Relaxed structures from a DFT study of S on Si's site at the single Shockley stacking fault (4,2) on (0001) in SiC (P63mc)

They can include metastable forms and reference structures, such as a clean host or a free molecule. Learned potentials proposed many of the starting structures, and made any amorphous part.

A guest at one site (C144SSi143), relaxed in r2SCAN:
288
Lattice="9.2357 -5.3322 0 0 10.6644 0 -1.5393 -0.8887 30.214" pbc="T T T"
Si 4.624 -2.67 0
Si 7.702 -2.67 -0.002
Si 0.005 -0.003 -0.001
Si 3.084 -0.003 -0.001
Si 6.163 -0.003 0
Si 1.544 2.663 -0.001
Si 4.623 2.662 0
Si 7.702 2.663 0
Si 0.006 5.329 -0.001
Si 3.084 5.328 0
Si 6.162 5.328 -0.001
Si 1.545 7.995 0
C 4.622 -2.669 1.893
C 7.7 -2.669 1.892
C 0.004 -0.002 1.892
C 3.082 -0.002 1.892
C 6.161 -0.002 1.892
C 1.543 2.664 1.892
C 4.621 2.664 1.892
C 7.7 2.664 1.893
C 0.004 5.33 1.892
C 3.082 5.329 1.893
C 6.161 5.33 1.892
C 1.543 7.996 1.892
Si 6.161 -3.557 2.518
Si 1.543 -0.891 2.518
Si 4.621 -0.891 2.518
Si 7.7 -0.891 2.518
Si 0.003 1.775 2.518
Si 3.082 1.775 2.518
Si 6.161 1.775 2.518
Si 1.542 4.441 2.518
Si 4.621 4.441 2.518
Si 7.7 4.441 2.518
Si 0.003 7.108 2.518
Si 3.082 7.107 2.518
C 6.159 -3.556 4.406
C 1.541 -0.89 4.406
C 4.619 -0.89 4.406
C 7.698 -0.89 4.405
C 0.002 1.776 4.406
C 3.08 1.776 4.406
C 6.159 1.776 4.406
C 1.541 4.442 4.406
C 4.619 4.442 4.406
C 7.698 4.442 4.406
C 0.002 7.108 4.406
C 3.08 7.108 4.406
Si 7.698 -4.445 5.033
Si 3.08 -1.778 5.033
Si 6.158 -1.778 5.033
Si 1.541 0.888 5.033
Si 4.619 0.888 5.033
Si 7.698 0.888 5.033
Si 0.001 3.554 5.033
Si 3.08 3.554 5.033
Si 6.158 3.554 5.033
Si 1.541 6.22 5.033
Si 4.619 6.22 5.033
Si 0.001 8.886 5.033
C 7.696 -4.444 6.92
C 3.078 -1.777 6.92
C 6.157 -1.777 6.92
C 1.539 0.888 6.92
C 4.617 0.889 6.92
C 7.696 0.889 6.92
C 0 3.555 6.92
C 3.078 3.555 6.92
C 6.157 3.555 6.92
C 1.539 6.221 6.92
C 4.617 6.221 6.92
C 0 8.887 6.92
Si 4.617 -2.666 7.553
Si 7.696 -2.666 7.553
Si -0.001 0 7.553
Si 3.078 0 7.553
Si 6.156 0 7.553
Si 1.538 2.666 7.552
Si 4.617 2.666 7.553
Si 7.696 2.666 7.552
Si -0.001 5.332 7.553
Si 3.078 5.332 7.553
Si 6.156 5.332 7.553
Si 1.539 7.998 7.553
C 4.615 -2.665 9.446
C 7.694 -2.665 9.446
C -0.002 0.001 9.446
C 3.076 0.001 9.446
C 6.155 0.001 9.446
C 1.536 2.667 9.445
C 4.615 2.667 9.446
C 7.694 2.668 9.445
C -0.002 5.333 9.446
C 3.076 5.333 9.446
C 6.154 5.334 9.446
C 1.537 7.999 9.446
Si 7.694 -4.442 10.071
Si 3.076 -1.776 10.073
Si 6.154 -1.776 10.071
Si 1.537 0.89 10.072
Si 4.615 0.89 10.072
Si 7.694 0.891 10.071
Si -0.003 3.556 10.071
Si 3.075 3.556 10.071
Si 6.154 3.556 10.071
Si 1.537 6.222 10.072
Si 4.615 6.222 10.071
Si -0.002 8.888 10.072
C 7.692 -4.441 11.958
C 3.074 -1.775 11.961
C 6.152 -1.775 11.958
C 1.535 0.89 11.959
C 4.614 0.891 11.96
C 7.692 0.893 11.958
C -0.005 3.557 11.959
C 3.073 3.556 11.958
C 6.153 3.558 11.959
C 1.535 6.223 11.96
C 4.613 6.223 11.958
C -0.004 8.889 11.959
Si 6.152 -3.552 12.586
Si 1.534 -0.886 12.589
Si 4.613 -0.886 12.589
Si 7.691 -0.884 12.585
Si -0.005 1.779 12.587
Si 3.074 1.779 12.587
Si 6.153 1.781 12.587
Si 1.534 4.445 12.587
Si 4.611 4.445 12.585
Si 7.692 4.447 12.587
Si -0.004 7.112 12.587
Si 3.074 7.112 12.589
C 6.151 -3.552 14.471
C 1.531 -0.884 14.48
C 4.612 -0.885 14.478
C 7.69 -0.882 14.469
C -0.007 1.781 14.475
C 3.073 1.779 14.476
C 6.152 1.783 14.476
C 1.532 4.445 14.476
C 4.608 4.446 14.469
C 7.69 4.447 14.475
C -0.005 7.113 14.476
C 3.072 7.113 14.478
Si 4.615 -2.665 15.104
Si 7.689 -2.658 15.1
Si -0.011 0.006 15.106
Si 3.072 0.003 15.104
Si 6.152 0.005 15.102
Si 1.532 2.667 15.1
Si 4.611 2.671 15.101
Si 7.692 2.671 15.1
Si -0.008 5.335 15.101
Si 3.072 5.334 15.102
Si 6.147 5.334 15.1
Si 1.533 8.002 15.104
C 4.615 -2.665 16.989
C 7.691 -2.652 16.973
C -0.023 0.013 17.001
C 3.067 0.005 16.999
C 6.15 0.008 16.989
C 1.531 2.665 16.994
C 4.61 2.67 16.989
C 7.693 2.673 16.994
C -0.007 5.336 16.989
C 3.068 5.333 16.989
C 6.142 5.33 16.973
C 1.529 8.005 16.999
Si 3.08 -1.778 17.622
Si 6.156 -1.773 17.626
Si 1.513 0.886 17.601
Si 4.614 0.895 17.624
Si 7.692 0.895 17.618
Si -0.016 3.556 17.619
Si 3.07 3.555 17.618
Si 6.148 3.567 17.619
Si 1.532 6.22 17.624
Si 4.613 6.219 17.626
Si -0.011 8.91 17.601
Si 7.654 -4.419 17.656
C 7.544 -4.356 19.455
C 3.089 -1.784 19.513
C 6.145 -1.737 19.518
C 1.579 0.877 19.527
C 4.625 0.901 19.517
C 7.704 0.916 19.514
C 3.059 3.534 19.514
C -0.02 3.561 19.513
C 6.142 3.568 19.513
C 1.532 6.208 19.517
C 4.576 6.211 19.518
C 0.03 8.857 19.527
Si 4.628 -2.672 20.132
Si 7.668 -2.686 20.114
Si 6.158 0.019 20.139
Si 1.505 2.686 20.146
Si 4.61 2.67 20.139
Si 7.662 2.686 20.146
Si -0.007 5.336 20.139
Si 3.063 5.321 20.139
Si 6.16 5.366 20.114
Si 3.121 -0.023 20.159
Si 1.581 7.972 20.159
S 0.431 -0.249 20.325
C 4.623 -2.67 22.027
C 7.692 -2.663 22.018
C 3.101 -0.002 22.041
C 6.165 0.006 22.029
C 1.537 2.66 22.025
C 4.619 2.666 22.028
C 7.701 2.67 22.025
C 0 5.331 22.028
C 3.077 5.321 22.029
C 6.152 5.334 22.018
C 1.552 7.979 22.041
C 0.036 -0.021 22.065
Si -0.011 1.803 22.646
Si 7.668 4.44 22.646
Si 6.162 -3.558 22.653
Si 1.589 -0.918 22.678
Si 4.637 -0.893 22.665
Si 7.699 -0.89 22.655
Si 3.087 1.774 22.663
Si 6.157 1.777 22.661
Si 1.539 4.444 22.661
Si 4.62 4.442 22.655
Si 0.007 7.103 22.663
Si 3.092 7.095 22.665
C 0.007 1.763 24.539
C 7.712 4.444 24.539
C 6.164 -3.559 24.551
C 1.561 -0.901 24.566
C 4.631 -0.894 24.558
C 7.705 -0.894 24.551
C 3.086 1.773 24.555
C 6.165 1.775 24.553
C 1.545 4.437 24.553
C 4.626 4.439 24.551
C 0.008 7.105 24.555
C 3.089 7.101 24.558
Si 4.627 -2.672 25.181
Si 7.701 -2.673 25.173
Si 0.016 -0.01 25.176
Si 3.093 -0.006 25.185
Si 6.168 -0.004 25.18
Si 1.547 2.659 25.175
Si 4.625 2.663 25.179
Si 7.706 2.663 25.175
Si 0.006 5.327 25.179
Si 3.087 5.325 25.18
Si 6.165 5.331 25.173
Si 1.551 7.988 25.185
C 4.626 -2.671 27.068
C 7.705 -2.672 27.062
C 0.008 -0.005 27.063
C 3.089 -0.004 27.071
C 6.166 -0.003 27.067
C 1.544 2.66 27.063
C 4.625 2.662 27.067
C 7.704 2.664 27.063
C 0.007 5.328 27.067
C 3.085 5.326 27.067
C 6.166 5.327 27.062
C 1.547 7.991 27.071
Si 7.704 -4.448 27.691
Si 3.087 -1.782 27.696
Si 6.165 -1.782 27.693
Si 1.547 0.884 27.694
Si 4.626 0.885 27.696
Si 7.704 0.886 27.693
Si 3.085 3.549 27.693
Si 0.006 3.55 27.693
Si 6.164 3.551 27.693
Si 1.547 6.215 27.696
Si 4.625 6.216 27.693
Si 0.008 8.882 27.693
C 7.702 -4.447 29.579
C 3.085 -1.781 29.582
C 6.164 -1.781 29.58
C 1.545 0.885 29.581
C 4.624 0.885 29.583
C 7.702 0.886 29.581
C 0.005 3.551 29.58
C 3.083 3.55 29.581
C 6.163 3.552 29.58
C 1.545 6.216 29.583
C 4.624 6.217 29.58
C 0.006 8.884 29.581

A guest at one site (C144SSi143), relaxed in r2SCAN:
288
Lattice="9.2357 -5.3322 0 0 10.6644 0 -1.5393 -0.8887 30.214" pbc="T T T"
Si 9.226 -5.319 -0.002
Si 7.69 -2.667 0.004
Si 6.158 -0.001 0.001
Si 9.233 0.005 0.004
Si 1.497 2.69 0.035
Si 7.692 2.673 0.003
Si 3.062 5.334 -0.002
Si 4.609 7.998 0.003
C 1.392 2.751 1.837
C 4.61 -2.678 1.896
C 7.655 -2.676 1.897
C -0.016 0.014 1.892
C 3.107 -0.028 1.906
C 6.167 -0.006 1.892
C 4.656 2.655 1.906
C 7.702 2.679 1.896
C 3.058 5.338 1.892
C 6.137 5.312 1.893
C -0.012 5.372 1.897
C 1.546 8.026 1.893
Si 6.141 -3.565 2.518
Si 1.504 -0.869 2.525
Si 4.659 -0.914 2.539
Si 7.706 -0.895 2.511
Si 0.003 1.81 2.495
Si 6.199 1.754 2.539
Si 1.512 4.424 2.495
Si 7.689 4.448 2.518
Si 4.583 4.464 2.525
Si 0.001 7.128 2.518
Si 3.071 7.114 2.518
S 3.506 1.53 2.707
C 6.155 -3.565 4.408
C 1.542 -0.884 4.405
C 4.629 -0.908 4.42
C 7.701 -0.892 4.407
C -0.006 1.78 4.399
C 3.113 1.757 4.448
C 6.179 1.777 4.421
C 1.534 4.447 4.398
C 4.615 4.438 4.405
C 7.697 4.444 4.407
C 0.007 7.116 4.408
C 3.078 7.108 4.407
Si 7.698 -4.444 5.029
Si 3.084 -1.784 5.037
Si 6.17 -1.791 5.04
Si 1.509 0.886 5.023
Si 4.667 0.86 5.049
Si 7.714 0.884 5.04
Si 0.005 3.552 5.029
Si 3.066 3.582 5.023
Si 6.165 3.553 5.037
Si 1.54 6.22 5.029
Si 4.617 6.222 5.035
Si -0.001 8.887 5.035
C 7.703 -4.447 6.92
C 3.083 -1.781 6.922
C 6.167 -1.785 6.927
C 1.555 0.889 6.909
C 4.638 0.877 6.934
C 7.708 0.883 6.927
C 3.086 3.541 6.909
C 0.006 3.551 6.921
C 6.163 3.552 6.922
C 1.546 6.216 6.92
C 4.623 6.216 6.921
C 0.007 8.885 6.921
Si 0.008 -0.003 7.549
Si 1.544 2.663 7.549
Si 3.084 5.327 7.549
Si 4.624 -2.67 7.554
Si 7.705 -2.672 7.556
Si 3.091 -0.005 7.552
Si 6.172 -0.009 7.563
Si 4.628 2.658 7.552
Si 7.703 2.662 7.554
Si 0.009 5.327 7.556
Si 6.164 5.329 7.554
Si 1.545 7.993 7.554
C 4.623 -2.67 9.447
C 7.703 -2.67 9.449
C 0.008 -0.002 9.443
C 3.084 -0.003 9.446
C 1.546 2.662 9.444
C 4.623 2.663 9.446
C 7.702 2.663 9.447
C 0.007 5.328 9.449
C 3.084 5.326 9.443
C 6.163 5.329 9.447
C 1.545 7.994 9.447
C 6.166 -0.006 9.454
Si 7.703 -4.447 10.072
Si 3.084 -1.781 10.072
Si 6.164 -1.783 10.075
Si 1.546 0.886 10.072
Si 4.624 0.885 10.072
Si 7.704 0.885 10.075
Si 0.006 3.551 10.073
Si 3.084 3.55 10.072
Si 6.162 3.552 10.072
Si 1.545 6.217 10.072
Si 4.623 6.217 10.071
Si 0.006 8.884 10.071
C 7.701 -4.447 11.96
C 3.083 -1.78 11.96
C 6.161 -1.781 11.962
C 1.544 0.886 11.959
C 4.622 0.886 11.96
C 7.702 0.886 11.962
C 0.005 3.552 11.96
C 3.083 3.552 11.959
C 6.161 3.552 11.96
C 1.544 6.218 11.96
C 4.622 6.218 11.959
C 0.005 8.885 11.959
Si 6.161 -3.558 12.588
Si 1.543 -0.891 12.587
Si 4.622 -0.891 12.588
Si 7.701 -0.891 12.588
Si 0.004 1.775 12.588
Si 3.083 1.775 12.588
Si 6.161 1.775 12.588
Si 1.544 4.441 12.588
Si 4.622 4.441 12.587
Si 7.7 4.441 12.588
Si 0.005 7.107 12.588
Si 3.083 7.107 12.588
C 6.16 -3.557 14.476
C 1.542 -0.89 14.476
C 4.62 -0.89 14.476
C 7.699 -0.89 14.476
C 0.003 1.776 14.476
C 3.081 1.776 14.476
C 6.16 1.776 14.476
C 1.542 4.442 14.476
C 4.62 4.442 14.476
C 7.699 4.442 14.476
C 0.003 7.108 14.476
C 3.081 7.108 14.476
Si 4.62 -2.668 15.103
Si 7.699 -2.668 15.103
Si 0.002 -0.002 15.103
Si 3.081 -0.001 15.103
Si 6.159 -0.002 15.103
Si 1.541 2.665 15.103
Si 4.62 2.665 15.103
Si 7.699 2.665 15.103
Si 0.002 5.331 15.103
Si 3.081 5.331 15.103
Si 6.159 5.33 15.103
Si 1.542 7.997 15.103
C 4.619 -2.667 16.991
C 7.697 -2.667 16.991
C 0.001 -0.001 16.991
C 3.079 -0.001 16.99
C 6.158 -0.001 16.991
C 1.54 2.666 16.991
C 4.618 2.666 16.991
C 7.697 2.665 16.991
C 0.001 5.332 16.991
C 3.079 5.332 16.991
C 6.158 5.331 16.991
C 1.54 7.998 16.991
Si 7.697 -4.444 17.623
Si 3.079 -1.778 17.623
Si 6.157 -1.778 17.623
Si 1.54 0.888 17.623
Si 4.618 0.888 17.623
Si 7.697 0.888 17.623
Si 0 3.554 17.623
Si 3.079 3.554 17.623
Si 6.157 3.554 17.623
Si 1.54 6.221 17.623
Si 4.618 6.221 17.623
Si 0 8.887 17.623
C 7.695 -4.443 19.516
C 3.077 -1.777 19.516
C 6.156 -1.777 19.516
C 1.538 0.889 19.516
C 4.616 0.889 19.516
C 7.695 0.889 19.516
C -0.001 3.555 19.516
C 3.077 3.555 19.516
C 6.156 3.555 19.516
C 1.538 6.222 19.516
C 4.616 6.222 19.516
C -0.001 8.888 19.516
Si 4.616 -2.665 20.141
Si 7.695 -2.665 20.141
Si -0.002 0.001 20.141
Si 3.077 0.001 20.141
Si 6.155 0.001 20.141
Si 1.538 2.667 20.141
Si 4.616 2.667 20.141
Si 7.695 2.667 20.141
Si -0.002 5.333 20.141
Si 3.077 5.333 20.141
Si 6.155 5.333 20.141
Si 1.538 7.999 20.141
C 4.614 -2.664 22.029
C 7.693 -2.664 22.028
C -0.003 0.002 22.028
C 3.075 0.002 22.029
C 6.153 0.002 22.029
C 1.536 2.668 22.028
C 4.615 2.667 22.028
C 7.693 2.668 22.028
C -0.003 5.334 22.028
C 3.075 5.334 22.028
C 6.153 5.334 22.028
C 1.536 8 22.028
Si 6.153 -3.553 22.661
Si 1.536 -0.887 22.661
Si 4.614 -0.887 22.662
Si 7.692 -0.887 22.661
Si -0.004 1.779 22.661
Si 3.075 1.779 22.661
Si 6.154 1.779 22.661
Si 1.536 4.445 22.661
Si 4.614 4.445 22.66
Si 7.693 4.446 22.661
Si -0.004 7.112 22.66
Si 3.075 7.111 22.661
C 6.151 -3.552 24.554
C 1.534 -0.886 24.555
C 4.612 -0.886 24.556
C 7.69 -0.885 24.554
C -0.005 1.78 24.553
C 3.073 1.78 24.555
C 6.152 1.78 24.555
C 1.533 4.446 24.554
C 4.611 4.445 24.553
C 7.691 4.447 24.554
C -0.005 7.114 24.553
C 3.073 7.112 24.555
Si 4.612 -2.663 25.181
Si 7.691 -2.663 25.179
Si -0.005 0.004 25.18
Si 3.073 0.003 25.182
Si 6.152 0.003 25.181
Si 1.533 2.668 25.18
Si 4.612 2.669 25.18
Si 7.692 2.67 25.18
Si -0.006 5.337 25.178
Si 3.072 5.334 25.18
Si 6.15 5.335 25.178
Si 1.534 8.002 25.18
C 4.611 -2.662 27.071
C 7.69 -2.663 27.064
C -0.007 0.004 27.067
C 3.07 0.005 27.072
C 6.15 0.004 27.071
C 1.532 2.67 27.067
C 4.611 2.669 27.069
C 7.69 2.672 27.068
C -0.008 5.339 27.062
C 3.07 5.334 27.068
C 6.147 5.335 27.062
C 1.533 8.003 27.069
Si 7.685 -4.441 27.693
Si 3.072 -1.774 27.697
Si 6.153 -1.775 27.696
Si 1.527 0.895 27.699
Si 4.611 0.892 27.697
Si 7.691 0.894 27.695
Si -0.008 3.563 27.693
Si 3.071 3.556 27.693
Si 6.15 3.56 27.694
Si 1.531 6.224 27.694
Si 4.61 6.223 27.695
Si -0.006 8.893 27.693
C 7.681 -4.445 29.566
C 3.068 -1.77 29.592
C 6.153 -1.776 29.582
C 1.516 0.902 29.594
C 4.606 0.894 29.592
C 7.689 0.897 29.582
C -0.007 3.569 29.566
C 3.069 3.554 29.587
C 6.149 3.559 29.582
C 1.531 6.226 29.582
C 4.607 6.223 29.582
C -0.004 8.895 29.587
Si 1.527 -0.865 30.194
Si 3.052 1.775 30.194
Si 4.609 4.444 30.211
Si -0.006 7.117 30.211

A guest at one site (C144SSi143), relaxed in r2SCAN:
288
Lattice="9.2357 -5.3322 0 0 10.6644 0 -1.5393 -0.8887 30.214" pbc="T T T"
C 3.078 0.044 1.803
C 1.578 2.643 1.803
C 4.578 2.643 1.804
C 7.718 -2.673 1.891
C 4.612 -2.644 1.891
C -0.006 -0.004 1.885
C 6.162 -0.004 1.885
C 7.673 2.659 1.891
C 0.017 5.316 1.891
C 3.078 5.338 1.885
C 6.139 5.316 1.891
C 1.544 8.02 1.891
S 3.077 1.776 2.317
Si 6.157 -3.555 2.531
Si 1.524 -0.87 2.541
Si 4.633 -0.87 2.541
Si 7.706 -0.895 2.53
Si 0.008 1.754 2.541
Si 6.148 1.754 2.541
Si 1.563 4.447 2.541
Si 4.593 4.447 2.542
Si 7.686 4.438 2.53
Si 0 7.109 2.531
Si 3.078 7.12 2.53
C 6.157 -3.555 4.413
C 1.543 -0.875 4.418
C 4.614 -0.875 4.419
C 7.698 -0.89 4.413
C 0.014 1.774 4.419
C 6.143 1.774 4.419
C 1.549 4.433 4.419
C 4.608 4.433 4.419
C 7.694 4.442 4.413
C 0 7.11 4.413
C 3.079 7.112 4.413
C 3.079 1.778 4.787
Si 7.702 -4.444 5.049
Si 3.079 -1.77 5.049
Si 6.155 -1.773 5.049
Si 7.691 0.888 5.049
Si 0.007 3.551 5.049
Si 6.15 3.551 5.049
Si 1.542 6.216 5.049
Si 4.615 6.217 5.049
Si 0.002 8.892 5.049
Si 1.561 0.901 5.115
Si 4.596 0.901 5.115
Si 3.079 3.53 5.115
C 7.693 -4.448 6.936
C 3.079 -1.773 6.935
C 6.162 -1.779 6.936
C 7.7 0.885 6.936
C 0.004 3.552 6.935
C 6.153 3.552 6.935
C 1.541 6.226 6.936
C 4.616 6.226 6.936
C -0.005 8.886 6.936
C 1.506 0.869 6.997
C 4.651 0.869 6.997
C 3.079 3.593 6.998
Si 4.62 -2.662 7.567
Si 7.699 -2.67 7.567
Si -0.014 -0.009 7.596
Si 3.079 0.005 7.585
Si 6.172 -0.009 7.596
Si 1.544 2.663 7.585
Si 4.613 2.663 7.585
Si 7.694 2.662 7.567
Si 0.005 5.332 7.567
Si 3.079 5.349 7.596
Si 6.153 5.332 7.567
Si 1.537 8.002 7.567
C 4.62 -2.662 9.463
C 7.699 -2.67 9.463
C -0.013 -0.008 9.483
C 3.079 -0.002 9.476
C 6.171 -0.008 9.483
C 1.538 2.667 9.476
C 4.619 2.667 9.476
C 7.695 2.662 9.462
C 0.005 5.332 9.463
C 3.079 5.348 9.484
C 6.153 5.332 9.462
C 1.537 8.002 9.463
Si 7.691 -4.446 10.093
Si 3.079 -1.777 10.089
Si 6.162 -1.781 10.093
Si 1.535 0.886 10.091
Si 4.622 0.886 10.091
Si 7.702 0.886 10.093
Si 0.001 3.554 10.089
Si 3.079 3.56 10.091
Si 6.157 3.554 10.089
Si 1.539 6.227 10.093
Si 4.619 6.227 10.093
Si -0.005 8.884 10.093
C 7.694 -4.443 11.98
C 3.079 -1.779 11.976
C 6.158 -1.781 11.98
C 1.538 0.888 11.978
C 4.619 0.888 11.978
C 7.699 0.89 11.98
C -0.001 3.556 11.976
C 3.079 3.556 11.978
C 6.159 3.556 11.976
C 1.537 6.223 11.98
C 4.62 6.223 11.98
C 0 8.884 11.98
Si 6.157 -3.555 12.605
Si 1.539 -0.89 12.6
Si 4.618 -0.89 12.6
Si 7.696 -0.889 12.601
Si -0.001 1.778 12.6
Si 3.079 1.777 12.599
Si 6.158 1.778 12.6
Si 1.539 4.444 12.6
Si 4.619 4.444 12.6
Si 7.697 4.443 12.601
Si 0 7.109 12.605
Si 3.079 7.109 12.601
C 6.157 -3.555 14.491
C 1.54 -0.889 14.488
C 4.618 -0.889 14.488
C 7.696 -0.889 14.489
C 0 1.778 14.488
C 3.079 1.777 14.488
C 6.158 1.778 14.488
C 1.539 4.443 14.488
C 4.619 4.443 14.488
C 7.697 4.443 14.489
C 0 7.109 14.491
C 3.079 7.109 14.489
Si 4.618 -2.666 15.111
Si 7.697 -2.666 15.111
Si 0 0 15.11
Si 3.079 0 15.11
Si 6.157 0 15.11
Si 1.539 2.666 15.11
Si 4.618 2.666 15.11
Si 7.697 2.666 15.111
Si 0 5.332 15.111
Si 3.079 5.332 15.11
Si 6.157 5.332 15.111
Si 1.54 7.998 15.111
C 4.618 -2.666 16.998
C 7.697 -2.666 16.998
C 0 0 16.997
C 3.079 0 16.997
C 6.157 0 16.997
C 1.539 2.666 16.997
C 4.618 2.666 16.997
C 7.696 2.666 16.998
C 0 5.332 16.998
C 3.079 5.332 16.997
C 6.157 5.332 16.998
C 1.54 7.998 16.998
Si 7.696 -4.444 17.625
Si 3.079 -1.777 17.625
Si 6.157 -1.778 17.624
Si 1.539 0.889 17.624
Si 4.618 0.889 17.624
Si 7.696 0.888 17.624
Si 0 3.555 17.625
Si 3.079 3.555 17.624
Si 6.157 3.555 17.625
Si 1.539 6.221 17.624
Si 4.618 6.221 17.624
Si 0 8.887 17.625
C 7.696 -4.444 19.517
C 3.079 -1.778 19.517
C 6.157 -1.778 19.517
C 1.539 0.888 19.517
C 4.618 0.889 19.517
C 7.696 0.888 19.517
C 0 3.555 19.517
C 3.079 3.555 19.517
C 6.157 3.555 19.517
C 1.539 6.221 19.517
C 4.618 6.221 19.517
C 0 8.887 19.517
Si 4.618 -2.667 20.137
Si 7.696 -2.666 20.137
Si 0 0 20.137
Si 3.079 0 20.137
Si 6.157 0 20.137
Si 1.539 2.666 20.137
Si 4.618 2.666 20.137
Si 7.696 2.666 20.137
Si 0 5.332 20.137
Si 3.079 5.332 20.137
Si 6.157 5.332 20.137
Si 1.539 7.998 20.137
C 4.618 -2.667 22.023
C 7.696 -2.666 22.023
C -0.001 -0.001 22.023
C 3.079 -0.001 22.023
C 6.158 0 22.023
C 1.539 2.667 22.023
C 4.618 2.666 22.023
C 7.696 2.665 22.023
C 0 5.333 22.023
C 3.079 5.333 22.023
C 6.156 5.332 22.023
C 1.539 7.998 22.023
Si 1.539 -0.89 22.65
Si -0.001 1.778 22.65
Si 3.079 1.778 22.65
Si 6.157 -3.556 22.651
Si 4.619 -0.89 22.65
Si 7.697 -0.889 22.651
Si 6.157 1.777 22.651
Si 1.539 4.445 22.65
Si 4.617 4.443 22.651
Si 7.695 4.442 22.65
Si 0 7.11 22.651
Si 3.079 7.11 22.651
C 6.158 -3.557 24.544
C 1.539 -0.89 24.541
C 4.621 -0.891 24.542
C 7.698 -0.889 24.544
C -0.001 1.778 24.541
C 3.079 1.778 24.541
C 6.156 1.776 24.544
C 1.539 4.447 24.542
C 4.616 4.443 24.544
C 7.693 4.441 24.542
C -0.001 7.111 24.544
C 3.079 7.111 24.544
Si 4.62 -2.668 25.165
Si 7.697 -2.667 25.165
Si -0.002 -0.001 25.157
Si 3.081 -0.002 25.157
Si 6.16 -0.002 25.165
Si 1.539 2.668 25.157
Si 4.617 2.666 25.165
Si 7.694 2.664 25.165
Si 0 5.335 25.165
Si 3.078 5.335 25.165
Si 6.154 5.33 25.165
Si 1.539 7.998 25.165
C -0.004 -0.003 27.04
C 3.083 -0.003 27.04
C 1.539 2.671 27.04
C 4.623 -2.669 27.053
C 7.697 -2.667 27.054
C 6.162 -0.003 27.054
C 4.617 2.665 27.054
C 7.691 2.663 27.054
C 0 5.338 27.054
C 3.078 5.338 27.054
C 6.152 5.329 27.054
C 1.539 7.999 27.054
Si 1.539 0.888 27.638
Si 7.692 -4.449 27.668
Si 3.086 -1.779 27.667
Si 6.159 -1.779 27.683
Si 4.622 0.883 27.668
Si 7.696 0.888 27.684
Si 0.002 3.561 27.667
Si 3.076 3.561 27.668
Si 6.155 3.553 27.683
Si 1.539 6.223 27.682
Si 4.618 6.221 27.684
Si -0.007 8.886 27.667
C 1.539 0.888 29.518
C 7.69 -4.451 29.554
C 3.087 -1.779 29.554
C 6.161 -1.78 29.576
C 4.623 0.881 29.554
C 7.696 0.888 29.579
C 0.003 3.563 29.554
C 3.075 3.563 29.554
C 6.153 3.552 29.576
C 1.539 6.225 29.576
C 4.618 6.22 29.579
C -0.009 8.885 29.554
Si 1.539 -0.894 30.126
Si -0.004 1.779 30.126
Si 3.082 1.779 30.126
Si 6.162 -3.557 30.206
Si 3.078 -3.55 30.206
Si 4.62 -0.89 30.199
Si 6.152 1.775 30.206
Si -1.535 4.44 30.206
Si 1.539 4.446 30.199
Si 4.613 4.44 30.206
Si 7.694 4.442 30.199
Si 0 7.115 30.206
